Relaxed surfaces of InTi4N3 (P63/mmc)

Miller indices refer to the conventional cell with roughly a = 3.0 Å, c = 23.9 Å. A slab's termination, or an adsorbate's site, needn't be the most stable one. Unless it was free, the lattice is the bulk crystal's, which may come from another functional.

A (10-13) slab (10 In, 30 N and 40 Ti atoms), relaxed in r2SCAN with the first 39 atoms held:
80
Lattice="3.0204 0 0 1.5102 25.1642 0 0 0 29.4577" pbc="T T F"
Ti 3.02 10.371 11.752
Ti 3.02 0.128 12.061
N 1.51 8.911 12.191
Ti 1.51 20.17 12.215
Ti 3.02 22.817 12.166
Ti 3.02 17.695 12.321
Ti 3.02 7.452 12.629
N 1.51 6.038 13.083
In 3.02 14.863 13.226
Ti 1.51 12.302 13.304
N 3.02 21.086 13.433
N 1.51 23.687 13.37
N 1.51 18.484 13.497
In 1.51 2.144 13.641
Ti 3.02 4.705 13.563
N 3.02 10.969 13.784
Ti 1.51 9.555 14.237
Ti 3.02 24.476 14.546
N 3.02 8.096 14.676
Ti 3.02 19.354 14.701
Ti 1.51 22.001 14.652
Ti 1.51 16.879 14.806
Ti 1.51 6.636 15.115
N 3.02 5.222 15.568
In 1.51 14.047 15.712
Ti 3.02 11.486 15.789
N 1.51 20.27 15.919
N 3.02 22.871 15.855
Ti 1.51 3.889 16.049
N 3.02 17.668 15.983
In 3.02 1.329 16.126
N 1.51 10.153 16.269
Ti 3.02 8.739 16.723
Ti 1.51 23.66 17.032
Ti 3.02 21.186 17.137
N 1.51 7.28 17.161
Ti 1.51 18.539 17.186
Ti 3.02 16.064 17.291
Ti 3.02 5.821 17.6
Ti 3.02 19.411 7.61
In 3.02 16.411 7.908
Ti 1.51 13.82 8.457
N 1.51 20.27 8.542
N 3.02 12.529 8.749
Ti 1.51 11.153 9.401
N 3.02 9.707 9.704
Ti 1.51 18.494 9.773
Ti 3.02 20.96 9.893
Ti 1.51 8.356 10.282
N 3.02 6.89 10.543
In 1.51 15.732 10.635
Ti 3.02 13.151 10.81
In 3.02 3.107 10.957
N 3.02 19.288 11.019
N 1.51 21.858 11.017
Ti 1.51 5.629 11.063
N 3.02 24.555 11.219
N 1.51 11.785 11.311
N 1.51 4.405 18.043
Ti 1.51 10.564 18.287
N 1.51 22.092 18.35
In 3.02 13.129 18.401
N 3.02 19.453 18.382
Ti 3.02 3.043 18.546
N 1.51 16.821 18.456
In 1.51 0.458 18.713
N 3.02 9.306 18.814
Ti 1.51 7.836 19.071
Ti 3.02 17.809 19.524
N 3.02 6.482 19.65
Ti 1.51 20.392 19.596
Ti 3.02 22.85 19.561
Ti 1.51 5.032 19.955
N 3.02 3.653 20.607
N 1.51 18.568 20.84
N 3.02 21.249 20.825
Ti 1.51 2.356 20.893
In 1.51 24.893 21.42
Ti 3.02 19.482 21.818
Ti 1.51 21.901 22.003

A (10-18) slab (12 In, 36 N and 48 Ti atoms), relaxed in r2SCAN:
96
Lattice="3.0204 0 0 0 31.7737 0 0 0 26.561" pbc="T T F"
N 0 0.352 7.43
In 1.51 21.438 7.374
Ti 1.51 8.172 8.08
N 0 9.508 8.078
Ti 1.51 24.223 8.053
Ti 0 30.301 8.187
Ti 1.51 0.907 8.42
Ti 1.51 10.974 8.447
N 0 12.408 8.437
In 1.51 4.2 8.617
N 0 15.356 8.601
N 0 28.359 8.589
Ti 1.51 13.846 8.71
Ti 1.51 16.647 8.81
Ti 0 26.474 9.068
In 0 19.258 9.257
N 0 24.307 9.367
N 1.51 30.784 9.421
Ti 0 22.271 9.849
Ti 0 6.376 9.882
N 1.51 7.769 10.043
Ti 1.51 28.708 9.99
Ti 0 9.205 10.253
N 1.51 10.741 10.414
N 1.51 26.664 10.467
Ti 0 12.234 10.626
In 0 2.311 10.727
N 1.51 13.7 10.731
Ti 0 15.144 10.748
Ti 1.51 24.583 10.827
Ti 0 31.036 10.805
N 1.51 22.506 11.249
In 1.51 17.571 11.511
N 0 29.085 11.468
Ti 1.51 20.49 11.739
Ti 1.51 4.609 11.822
N 0 6.013 11.918
Ti 0 26.993 11.944
Ti 1.51 7.485 12.113
N 0 8.999 12.345
N 0 24.906 12.355
Ti 1.51 10.512 12.522
N 0 11.999 12.72
Ti 0 22.803 12.71
Ti 1.51 13.397 12.764
Ti 1.51 29.287 12.847
In 1.51 0.508 12.949
N 0 20.731 13.143
N 1.51 27.311 13.418
In 0 15.761 13.612
Ti 0 18.755 13.714
Ti 0 2.872 13.797
N 1.51 4.27 13.841
Ti 1.51 25.239 13.851
Ti 0 5.757 14.039
N 1.51 7.269 14.216
N 1.51 23.136 14.206
Ti 0 8.783 14.448
N 1.51 10.256 14.643
Ti 1.51 21.049 14.617
Ti 0 11.66 14.739
Ti 0 27.552 14.822
In 0 30.471 15.05
N 1.51 18.957 15.093
N 0 25.536 15.312
Ti 0 23.459 15.734
Ti 1.51 1.125 15.813
N 0 2.569 15.83
In 1.51 13.957 15.834
Ti 1.51 17.006 15.756
Ti 1.51 4.035 15.934
N 0 5.527 16.147
N 0 21.378 16.093
Ti 1.51 7.064 16.308
N 0 8.5 16.518
Ti 0 19.334 16.571
Ti 1.51 9.893 16.679
Ti 1.51 25.772 16.712
N 0 17.258 17.14
N 1.51 23.735 17.194
In 1.51 28.784 17.304
Ti 1.51 21.569 17.493
Ti 0 31.395 17.751
Ti 0 2.423 17.851
In 0 12.069 17.944
N 1.51 0.913 17.96
N 1.51 19.683 17.972
N 1.51 3.861 18.124
Ti 0 5.294 18.114
Ti 0 15.361 18.141
Ti 1.51 17.741 18.374
N 1.51 6.761 18.483
Ti 0 8.096 18.481
Ti 0 23.82 18.508
N 1.51 15.917 19.131
In 0 26.605 19.187

A (10-14) slab (10 In, 30 N and 40 Ti atoms), relaxed in r2SCAN:
80
Lattice="3.0204 0 0 0 26.0986 0 0 0 27.1467" pbc="T T F"
Ti 0 18.593 7.397
Ti 1.51 20.957 7.698
In 0 15.667 7.756
Ti 1.51 13.089 8.054
N 0 11.788 8.227
N 1.51 19.176 8.626
Ti 1.51 10.371 8.747
N 0 21.742 8.746
N 0 8.922 8.889
N 1.51 24.394 9.06
In 0 2.233 9.172
N 0 6.051 9.349
Ti 1.51 7.538 9.296
Ti 1.51 4.734 9.669
Ti 1.51 17.507 9.779
Ti 0 19.948 9.927
Ti 0 25.098 9.917
Ti 1.51 22.636 9.953
Ti 0 12.187 10.345
In 1.51 14.717 10.42
N 1.51 10.801 10.722
Ti 0 9.37 11.033
N 0 18.165 11.047
N 1.51 7.864 11.245
N 1.51 20.804 11.183
N 0 23.45 11.247
Ti 0 6.335 11.51
In 1.51 0.987 11.66
N 1.51 4.902 11.721
Ti 0 3.535 12.005
Ti 0 16.493 12.24
Ti 1.51 18.969 12.319
Ti 0 21.634 12.438
Ti 1.51 24.123 12.482
Ti 1.51 11.103 12.752
In 0 13.623 12.938
N 0 9.743 13.108
Ti 1.51 8.258 13.338
N 1.51 17.187 13.47
N 0 6.757 13.573
N 0 19.806 13.573
N 1.51 22.426 13.677
Ti 1.51 5.257 13.809
N 0 3.772 14.039
In 0 25.989 14.208
Ti 1.51 2.411 14.395
Ti 1.51 15.49 14.665
Ti 0 17.979 14.708
Ti 1.51 20.644 14.827
Ti 0 23.12 14.906
Ti 0 9.979 15.142
N 1.51 8.612 15.425
In 1.51 12.527 15.487
Ti 0 7.179 15.637
N 1.51 5.65 15.902
N 0 16.163 15.9
N 1.51 18.809 15.963
Ti 0 4.145 16.114
N 0 21.448 16.1
N 1.51 2.713 16.425
In 1.51 24.896 16.727
Ti 0 1.327 16.802
Ti 0 14.515 17.229
Ti 1.51 16.977 17.194
Ti 0 19.664 17.22
Ti 1.51 22.106 17.367
Ti 1.51 8.781 17.477
N 0 7.463 17.797
Ti 1.51 5.976 17.851
In 0 11.281 17.975
N 1.51 15.218 18.086
N 0 4.593 18.258
Ti 1.51 3.144 18.4
N 0 17.871 18.401
N 1.51 20.437 18.521
N 0 1.726 18.92
Ti 1.51 0.425 19.092
Ti 1.51 18.656 19.448
In 0 23.945 19.391
Ti 0 21.02 19.75

A (10-15) slab (10 In, 30 N and 40 Ti atoms), relaxed in r2SCAN with the first 27 atoms held:
80
Lattice="3.0204 0 0 1.5102 27.2528 0 0 0 25.7626" pbc="T T F"
Ti 3.02 0.62 10.946
Ti 1.51 6.102 10.963
N 1.51 20.917 11.116
N 3.02 23.487 11.528
N 1.51 26.056 11.94
Ti 3.02 13.619 12.093
Ti 1.51 19.101 12.11
N 1.51 12.221 12.322
Ti 3.02 10.748 12.51
In 1.51 16.151 12.484
Ti 3.02 21.553 12.458
N 1.51 9.233 12.675
Ti 3.02 7.718 12.841
In 1.51 2.315 12.867
Ti 1.51 24.165 12.893
N 1.51 6.245 13.029
Ti 3.02 26.617 13.24
Ti 3.02 4.847 13.258
N 3.02 19.662 13.411
N 1.51 22.231 13.823
N 3.02 24.801 14.235
Ti 1.51 12.363 14.388
Ti 3.02 17.845 14.405
N 3.02 10.965 14.617
Ti 1.51 9.492 14.805
In 3.02 14.895 14.779
Ti 1.51 20.298 14.753
N 3.02 1.183 7.487
Ti 3.02 16.001 7.621
In 1.51 18.664 7.597
Ti 1.51 21.671 7.552
N 1.51 14.676 7.667
In 1.51 5 8.021
Ti 3.02 24.085 8.035
N 1.51 11.725 8.107
Ti 3.02 13.2 8.062
Ti 1.51 1.87 8.38
N 1.51 8.805 8.416
Ti 3.02 10.298 8.433
Ti 1.51 26.724 8.363
Ti 3.02 7.468 8.673
N 3.02 22.16 8.801
N 1.51 24.73 9.234
N 1.51 0.102 9.632
Ti 1.51 14.909 9.802
Ti 3.02 20.349 9.789
N 3.02 13.478 10.051
In 3.02 17.476 10.11
Ti 1.51 22.799 10.162
Ti 1.51 12.016 10.261
In 3.02 3.608 10.413
N 3.02 10.495 10.395
Ti 1.51 8.942 10.59
Ti 3.02 25.387 10.597
N 3.02 7.494 10.734
N 3.02 7.959 14.968
Ti 1.51 6.445 15.098
In 3.02 0.997 15.233
Ti 3.02 22.935 15.193
N 3.02 4.983 15.299
Ti 1.51 3.556 15.548
Ti 1.51 25.391 15.541
N 1.51 18.359 15.691
N 3.02 20.973 16.097
N 1.51 23.575 16.537
Ti 3.02 10.992 16.681
Ti 1.51 16.597 16.841
Ti 3.02 8.158 16.938
N 1.51 9.655 16.956
In 1.51 13.471 17.244
Ti 3.02 5.255 17.293
N 1.51 6.731 17.254
Ti 3.02 19.078 17.31
Ti 1.51 21.559 17.379
Ti 3.02 2.458 17.729
N 1.51 3.784 17.684
N 3.02 17.178 17.777
Ti 3.02 24.051 17.755
In 3.02 27.06 17.752
N 1.51 19.865 18.196

A (10-16) slab (10 In, 30 N and 40 Ti atoms), relaxed in r2SCAN with the first 30 atoms held:
80
Lattice="3.0204 0 0 0 28.6004 0 0 0 25.3816" pbc="T T F"
Ti 0 24.86 11.316
N 1.51 20.33 11.471
In 1.51 1.648 11.723
Ti 0 12.977 11.859
Ti 1.51 27.277 11.859
Ti 0 10.082 12.045
N 1.51 11.565 11.976
Ti 0 7.035 12.131
N 1.51 8.558 12.088
N 0 22.859 12.088
N 1.51 5.552 12.2
Ti 0 4.14 12.317
Ti 1.51 18.44 12.317
In 1.51 15.469 12.452
N 1.51 25.387 12.705
Ti 0 20.857 12.86
Ti 1.51 23.425 13.503
N 0 18.895 13.658
In 0 0.212 13.91
Ti 1.51 11.542 14.046
Ti 0 25.842 14.046
Ti 1.51 8.646 14.232
N 0 10.13 14.162
Ti 1.51 5.6 14.318
N 0 7.123 14.275
N 1.51 21.423 14.275
N 0 4.116 14.387
Ti 1.51 2.704 14.503
Ti 0 17.005 14.503
In 0 14.034 14.639
In 1.51 4.63 7.095
N 1.51 14.386 7.532
Ti 1.51 1.42 7.582
Ti 0 15.711 7.595
N 1.51 11.407 7.732
N 1.51 8.468 7.8
Ti 0 12.883 7.807
In 1.51 18.369 7.781
Ti 0 7.111 7.946
Ti 0 9.958 7.94
N 0 25.628 7.933
Ti 1.51 21.378 8.014
N 1.51 28.359 8.443
Ti 0 23.859 8.587
Ti 1.51 26.315 8.929
N 0 21.758 9.266
In 0 3.16 9.432
Ti 0 0.147 9.688
Ti 1.51 14.445 9.679
N 0 12.999 9.813
N 0 10 9.914
Ti 1.51 11.525 9.903
N 1.51 24.304 9.909
N 0 6.992 10.013
Ti 1.51 8.441 9.984
Ti 1.51 5.599 10.113
Ti 0 19.86 10.124
In 0 16.977 10.196
N 0 26.847 10.518
Ti 1.51 22.274 10.652
N 0 23.967 14.906
Ti 1.51 19.479 15.059
Ti 0 21.987 15.648
N 1.51 17.448 15.858
Ti 0 10.007 16.221
Ti 1.51 24.303 16.22
Ti 0 7.167 16.264
Ti 0 4.234 16.397
N 1.51 8.654 16.397
In 1.51 27.362 16.37
N 1.51 5.713 16.47
N 0 20.035 16.452
Ti 0 1.406 16.575
N 1.51 2.729 16.652
Ti 1.51 15.593 16.923
In 1.51 12.457 16.991
N 1.51 22.491 16.968
Ti 0 17.999 17.184
Ti 1.51 20.649 17.629
N 0 16.199 17.877

A (10-16) slab (10 In, 30 N and 40 Ti atoms), relaxed in r2SCAN:
80
Lattice="3.0204 0 0 0 28.6004 0 0 0 24.9909" pbc="T T F"
In 0 6.093 7.453
Ti 1.51 0.433 7.603
N 0 24.591 7.733
Ti 0 2.875 7.868
N 0 15.808 7.952
Ti 1.51 17.129 7.983
In 0 19.788 8.113
N 0 9.929 8.207
N 0 12.852 8.182
Ti 1.51 8.574 8.333
Ti 1.51 14.316 8.251
N 1.51 27.251 8.303
Ti 1.51 11.413 8.376
Ti 0 22.872 8.387
N 0 1.091 8.811
Ti 1.51 25.317 8.753
Ti 0 27.729 9.645
N 1.51 23.245 9.666
In 1.51 4.573 9.789
Ti 0 15.875 10.102
Ti 1.51 1.578 10.151
N 1.51 14.439 10.265
N 0 25.756 10.345
N 1.51 8.436 10.389
Ti 0 9.889 10.39
N 1.51 11.445 10.353
Ti 0 12.967 10.361
Ti 1.51 21.295 10.444
Ti 0 7.039 10.46
In 1.51 18.407 10.54
N 1.51 28.302 11.045
Ti 0 23.745 11.071
N 0 21.765 11.795
Ti 1.51 26.31 11.782
In 0 3.091 12.148
Ti 1.51 14.418 12.315
Ti 0 0.111 12.376
N 0 6.966 12.514
Ti 1.51 8.472 12.507
N 0 9.994 12.495
Ti 1.51 11.516 12.484
N 0 13.022 12.477
N 1.51 24.294 12.495
Ti 0 19.877 12.615
Ti 1.51 5.57 12.676
In 0 16.896 12.843
Ti 1.51 22.278 13.209
N 0 26.823 13.196
N 1.51 20.286 13.946
Ti 0 24.843 13.92
In 1.51 1.581 14.451
Ti 0 12.949 14.531
Ti 1.51 27.293 14.547
Ti 0 7.02 14.63
N 1.51 8.543 14.637
Ti 0 10.099 14.601
N 1.51 11.552 14.602
N 0 22.832 14.646
N 1.51 5.549 14.726
Ti 1.51 18.41 14.84
Ti 0 4.112 14.889
In 1.51 15.415 15.202
Ti 0 20.859 15.346
N 1.51 25.344 15.325
N 0 18.897 16.18
Ti 1.51 23.271 16.238
Ti 1.51 8.575 16.615
Ti 0 25.716 16.604
Ti 1.51 5.672 16.74
Ti 1.51 11.414 16.658
N 1.51 21.337 16.688
N 0 7.136 16.809
N 0 10.059 16.784
In 0 0.2 16.877
Ti 1.51 2.859 17.008
N 0 4.18 17.039
Ti 0 17.113 17.123
N 0 23.997 17.258
Ti 1.51 19.554 17.388
In 0 13.895 17.537

A (10-17) slab (10 In, 30 N and 40 Ti atoms), relaxed in r2SCAN with the first 29 atoms held:
80
Lattice="3.0204 0 0 1.5102 30.1153 0 0 0 25.0035" pbc="T T F"
N 3.02 3.129 10.558
Ti 1.51 4.652 10.626
N 3.02 6.136 10.664
Ti 1.51 7.553 10.651
N 3.02 14.915 10.798
Ti 1.51 19.444 10.972
In 3.02 9.996 11.423
Ti 3.02 12.968 11.503
N 1.51 17.392 11.596
Ti 3.02 21.815 11.689
In 3.02 24.788 11.769
Ti 1.51 15.339 12.221
N 3.02 19.869 12.395
Ti 1.51 27.231 12.542
N 3.02 28.647 12.528
Ti 3.02 0.017 12.567
N 1.51 1.539 12.635
Ti 3.02 3.061 12.702
N 1.51 4.546 12.741
Ti 3.02 5.962 12.728
N 1.51 13.325 12.875
Ti 3.02 17.854 13.049
In 1.51 8.405 13.5
Ti 1.51 11.378 13.58
N 3.02 15.801 13.673
Ti 1.51 20.225 13.766
In 1.51 23.198 13.846
Ti 3.02 13.749 14.298
N 1.51 18.278 14.472
In 3.02 28.089 7.368
Ti 3.02 16.167 7.498
N 1.51 20.451 7.65
Ti 3.02 24.861 7.62
Ti 1.51 18.633 8.182
N 1.51 1.748 8.342
Ti 3.02 0.384 8.396
N 3.02 23.143 8.36
N 1.51 4.685 8.472
N 1.51 7.676 8.508
Ti 3.02 3.223 8.581
Ti 3.02 6.158 8.652
Ti 3.02 8.991 8.683
N 1.51 16.525 8.729
Ti 3.02 21.059 8.691
In 1.51 11.588 9.111
Ti 1.51 14.563 9.449
N 3.02 19.005 9.531
Ti 1.51 23.437 9.629
In 1.51 26.46 9.593
Ti 3.02 16.932 10.132
N 1.51 21.485 10.32
N 3.02 0.126 10.448
Ti 1.51 1.575 10.52
Ti 3.02 28.845 10.453
Ti 3.02 25.612 14.607
N 1.51 27.056 14.579
Ti 3.02 28.525 14.596
Ti 1.51 1.486 14.74
N 1.51 30.044 14.695
N 3.02 2.938 14.819
Ti 1.51 4.335 14.805
N 3.02 11.708 14.965
Ti 1.51 16.247 15.072
N 1.51 14.242 15.734
In 3.02 6.738 15.757
Ti 3.02 18.516 15.814
Ti 3.02 9.802 15.897
In 3.02 21.561 16.19
Ti 1.51 12.175 16.34
N 3.02 16.652 16.428
Ti 1.51 24.181 16.585
Ti 1.51 27.011 16.589
N 3.02 25.492 16.749
Ti 1.51 29.927 16.664
N 3.02 28.471 16.771
N 1.51 1.274 16.903
Ti 3.02 2.639 16.86
N 1.51 10.329 16.897
Ti 3.02 14.763 16.951
In 1.51 4.931 17.843

A (1 0 -1 10) slab (12 In, 36 N and 48 Ti atoms), relaxed in r2SCAN:
96
Lattice="3.0204 0 0 0 35.4386 0 0 0 25.2622" pbc="T T F"
In 1.51 27.812 7.395
Ti 0 13.956 7.534
Ti 1.51 31.602 7.488
N 0 32.929 7.63
N 1.51 21.931 7.746
In 1.51 9.228 8.112
Ti 1.51 34.336 8.175
N 0 0.316 8.345
Ti 1.51 20.045 8.32
N 1.51 18.086 8.506
Ti 1.51 1.7 8.793
N 1.51 14.023 8.816
Ti 1.51 16.168 8.754
Ti 0 22.377 8.788
N 0 3.197 8.864
Ti 1.51 11.97 9.058
Ti 0 29.627 9.064
Ti 1.51 4.453 9.197
In 0 25.505 9.328
N 1.51 30.991 9.393
N 0 20.39 9.598
In 0 6.957 9.85
Ti 0 32.39 9.76
Ti 0 18.276 9.954
N 1.51 33.88 10.108
N 0 16.208 10.177
Ti 0 14.105 10.291
N 0 11.989 10.452
Ti 0 35.327 10.503
Ti 0 9.899 10.663
Ti 1.51 27.629 10.738
N 1.51 1.324 10.784
Ti 0 2.745 10.981
Ti 1.51 20.491 11.005
N 0 29.014 11.025
In 1.51 23.454 11.257
Ti 1.51 30.453 11.399
N 1.51 18.486 11.472
Ti 1.51 16.365 11.68
N 1.51 14.232 11.831
N 0 31.927 11.811
Ti 1.51 12.089 11.923
In 1.51 5.039 11.982
N 1.51 9.973 12.083
Ti 1.51 33.403 12.179
Ti 1.51 7.938 12.372
Ti 0 25.677 12.491
N 0 34.852 12.555
N 1.51 27.056 12.707
Ti 1.51 0.792 12.772
Ti 0 18.531 12.89
Ti 0 28.505 13.083
N 0 16.497 13.18
Ti 0 14.38 13.339
In 0 21.431 13.28
N 0 12.237 13.431
N 1.51 29.981 13.451
Ti 0 10.105 13.583
N 0 7.983 13.79
Ti 0 31.455 13.863
In 0 3.016 14.005
N 1.51 32.894 14.237
Ti 0 5.978 14.257
Ti 1.51 23.725 14.281
N 0 25.146 14.478
Ti 0 34.279 14.524
Ti 1.51 16.571 14.599
N 1.51 14.481 14.81
Ti 1.51 26.581 14.76
Ti 1.51 12.364 14.971
N 1.51 10.262 15.085
N 0 28.028 15.154
Ti 1.51 8.194 15.308
In 1.51 19.513 15.412
Ti 1.51 29.518 15.503
N 1.51 6.079 15.664
In 1.51 0.965 15.934
N 0 30.917 15.869
Ti 0 22.016 16.065
Ti 0 14.499 16.204
Ti 1.51 32.282 16.198
N 0 12.446 16.446
N 1.51 23.273 16.398
Ti 1.51 4.092 16.474
Ti 0 10.301 16.508
Ti 0 24.77 16.47
N 0 8.383 16.756
Ti 0 6.424 16.943
N 1.51 26.154 16.917
In 0 17.241 17.15
Ti 0 27.573 17.087
N 0 4.539 17.516
N 1.51 28.979 17.632
Ti 1.51 12.513 17.728
Ti 0 30.307 17.774
In 0 34.096 17.867
